Relaxed structures: Fm-3m LaSe(100) on P-3m1 CaMg2As2(10-11)

8 cells of LaSe(100) on 4 of CaMg2As2(10-11), with [01-1] along [2-1-1-3]; the film is strained by −1.9% and −4.1% in the plane and +0.8% along its normal. The learned potential PET-MAD placed the film on the substrate, for up to three pairs of terminations. DFT then relaxed up to 6 Å on each side of the interface, with the rest of the substrate held and the rest of the film rigid, and the same atoms of each slab alone.

The interface (48 As, 24 Ca, 32 La, 48 Mg and 32 Se atoms), relaxed in r2SCAN+rVV10:
184
Lattice="2.1677 8.031 0 -15.174 8.031 0 0 0 43.2" pbc="T T F"
Mg -6.505 3.81 6.615
Mg -2.169 3.81 6.615
Mg -13.008 11.841 6.615
Mg -8.672 11.841 6.615
As -8.672 5.143 7.048
As -4.336 5.143 7.048
As -0.001 5.143 7.048
As -10.84 13.174 7.048
Ca -10.839 7.335 7.415
Ca -6.504 7.335 7.415
Ca -2.168 7.335 7.415
Ca -13.007 15.366 7.415
As -2.17 1.392 7.593
As -13.008 9.423 7.593
As -8.673 9.423 7.593
As -4.337 9.423 7.593
Mg -4.337 2.651 8.411
Mg -0.001 2.651 8.411
Mg -10.84 10.682 8.411
Mg -6.504 10.682 8.411
Mg -8.672 5.541 9.667
Mg -4.336 5.541 9.667
Mg -0.001 5.541 9.667
Mg -10.839 13.572 9.667
As -10.84 6.877 10.392
As -6.505 6.877 10.392
As -2.169 6.877 10.392
As -13.008 14.908 10.392
Ca -13.007 9.048 10.675
Ca -8.671 9.048 10.675
Ca -4.336 9.048 10.675
Ca 0 9.048 10.675
As -4.336 3.16 10.99
As -0.001 3.16 10.99
As -10.839 11.191 10.99
As -6.504 11.191 10.99
Mg -6.503 4.477 11.675
Mg -2.168 4.477 11.675
Mg -13.006 12.508 11.675
Mg -8.671 12.508 11.675
Mg -10.839 7.329 12.998
Mg -6.503 7.329 12.998
Mg -2.168 7.329 12.998
Mg -13.006 15.36 12.998
As -13.006 8.637 13.722
As -8.671 8.637 13.722
As -4.335 8.637 13.722
As 0 8.637 13.722
Ca -4.335 2.765 13.996
Ca 0 2.765 13.996
Ca -10.839 10.796 13.996
Ca -6.503 10.796 13.996
As -6.503 4.924 14.271
As -2.168 4.924 14.271
As -13.006 12.955 14.271
As -8.671 12.955 14.271
Mg -8.671 6.232 14.994
Mg -4.335 6.232 14.994
Mg 0 6.232 14.994
Mg -10.839 14.263 14.994
Mg -13.006 9.084 16.317
Mg -8.671 9.084 16.317
Mg -4.335 9.084 16.317
Mg 0 9.084 16.317
As -4.335 2.362 17.041
As 0 2.362 17.041
As -10.839 10.393 17.041
As -6.503 10.393 17.041
Ca -6.503 4.52 17.315
Ca -2.168 4.52 17.315
Ca -13.006 12.551 17.315
Ca -8.671 12.551 17.315
As -8.671 6.679 17.59
As -4.335 6.679 17.59
As 0 6.679 17.59
As -10.839 14.71 17.59
Mg -10.839 7.988 18.313
Mg -6.503 7.988 18.313
Mg -2.168 7.988 18.313
Mg -13.006 16.019 18.313
Mg -4.335 2.808 19.637
Mg 0 2.808 19.637
Mg -10.839 10.839 19.637
Mg -6.503 10.839 19.637
As -2.157 4.161 20.337
As -6.506 4.128 20.355
As -8.693 12.12 20.368
As -13.013 12.153 20.364
Ca -4.33 6.295 20.625
Ca 0.02 6.32 20.632
Ca -10.851 14.293 20.649
Ca -8.701 6.218 20.655
As 0.008 0.398 20.92
As -10.857 8.379 20.909
As -6.488 8.427 20.897
As -2.131 8.464 20.911
Mg -2.127 1.785 21.62
Mg -12.996 9.731 21.606
Mg -8.692 9.68 21.577
Mg -4.309 9.77 21.654
Mg -2.089 4.758 22.899
Mg -12.991 12.66 22.932
Mg -6.456 4.6 22.964
Mg -8.701 12.532 22.957
As -4.321 6.065 23.688
As -8.75 5.701 23.831
As 0.017 6.025 23.82
Ca -6.622 7.848 23.778
Ca -2.091 8.17 23.906
As -10.887 13.802 23.893
Ca 0.003 0.034 24.014
Ca -10.906 7.828 23.966
As -2.012 2.312 24.187
As -8.653 9.959 24.178
As -12.975 10.121 24.185
As -4.114 10.253 24.252
Mg -6.418 11.206 24.694
Mg 0.156 3.607 24.811
Mg -4.091 3.703 24.776
Mg -10.774 11.316 24.783
Se -11.322 7.236 27.047
Se 1.899 8.128 27.079
Se -3.271 5.065 27.205
Se -7.255 6.171 27.218
La -0.658 6.572 27.206
La -4.702 7.617 27.186
Se -2.171 9.074 27.177
La -11.702 13.745 27.229
Se 0.825 4.113 27.312
La -8.769 8.701 27.259
La -12.88 9.658 27.315
Se -6.261 10.175 27.292
La -7.68 12.8 27.347
La -1.828 2.534 27.374
La -5.892 3.563 27.439
Se -10.276 11.215 27.352
La -11.374 7.154 30.215
La 1.908 8.142 30.248
La -3.251 5.117 30.288
La -7.31 6.154 30.312
Se -0.674 6.635 30.283
Se -4.73 7.644 30.262
Se -8.802 8.666 30.309
La -2.153 9.146 30.291
La -6.225 10.168 30.332
Se -7.719 12.675 30.349
Se -11.785 13.672 30.305
Se -1.75 2.617 30.382
Se -5.82 3.634 30.401
La 0.813 4.127 30.354
Se -12.865 9.656 30.35
La -10.299 11.175 30.37
Se 0.821 4.135 33.346
Se -3.244 5.139 33.346
Se -7.308 6.143 33.346
Se -11.373 7.147 33.346
Se 1.904 8.15 33.346
Se -2.16 9.154 33.346
Se -6.224 10.158 33.346
Se -10.289 11.162 33.346
La -1.754 2.629 33.4
La -5.818 3.633 33.4
La -0.67 6.645 33.4
La -4.734 7.649 33.4
La -8.799 8.652 33.4
La -12.864 9.656 33.4
La -7.715 12.668 33.4
La -11.78 13.672 33.4
La 0.82 4.14 36.265
La -3.245 5.144 36.265
La -7.309 6.148 36.265
La -11.374 7.152 36.265
La 1.903 8.156 36.265
La -2.161 9.16 36.265
La -6.226 10.164 36.265
La -10.29 11.167 36.265
Se -1.754 2.634 36.605
Se -5.819 3.638 36.605
Se -0.67 6.65 36.605
Se -4.735 7.654 36.605
Se -8.799 8.658 36.605
Se -12.864 9.661 36.605
Se -7.715 12.673 36.605
Se -11.78 13.677 36.605

The strained slab of Fm-3m LaSe(100) alone (32 La and 32 Se atoms), relaxed in r2SCAN+rVV10:
64
Lattice="2.1677 8.031 0 -15.174 8.031 0 0 0 23.04" pbc="T T F"
Se 0.825 4.143 6.746
Se -3.239 5.147 6.746
Se -7.304 6.151 6.746
Se -11.368 7.154 6.746
Se 1.909 8.159 6.746
Se -2.156 9.162 6.746
Se -6.22 10.166 6.746
Se -10.284 11.17 6.746
La -1.749 2.637 7.11
La -5.813 3.641 7.11
La -0.665 6.653 7.11
La -4.73 7.656 7.11
La -8.794 8.66 7.11
La -12.858 9.664 7.11
La -7.71 12.676 7.11
La -11.775 13.68 7.11
La 0.825 4.141 9.916
La -3.239 5.144 9.916
La -7.304 6.148 9.915
La -11.368 7.152 9.915
La 1.909 8.156 9.916
La -2.155 9.16 9.916
La -6.22 10.164 9.916
La -10.284 11.168 9.915
Se -1.749 2.635 10.055
Se -5.813 3.639 10.055
Se -0.665 6.65 10.055
Se -4.73 7.654 10.055
Se -8.794 8.658 10.055
Se -12.859 9.662 10.055
Se -7.71 12.673 10.055
Se -11.775 13.677 10.055
Se 0.827 4.137 13.011
Se -3.237 5.141 13.011
Se -7.302 6.145 13.011
Se -11.366 7.149 13.011
Se 1.911 8.153 13.011
Se -2.154 9.157 13.011
Se -6.218 10.161 13.011
Se -10.283 11.165 13.011
La -1.747 2.632 13.065
La -5.812 3.636 13.065
La -0.664 6.647 13.065
La -4.728 7.651 13.065
La -8.793 8.655 13.065
La -12.857 9.659 13.065
La -7.709 12.67 13.065
La -11.773 13.674 13.065
La 0.826 4.143 15.931
La -3.239 5.147 15.931
La -7.303 6.15 15.931
La -11.367 7.154 15.931
La 1.91 8.158 15.931
La -2.155 9.162 15.931
La -6.219 10.166 15.931
La -10.284 11.17 15.931
Se -1.748 2.637 16.27
Se -5.812 3.641 16.27
Se -0.664 6.652 16.27
Se -4.728 7.656 16.27
Se -8.793 8.66 16.27
Se -12.857 9.664 16.27
Se -7.709 12.675 16.27
Se -11.773 13.679 16.27
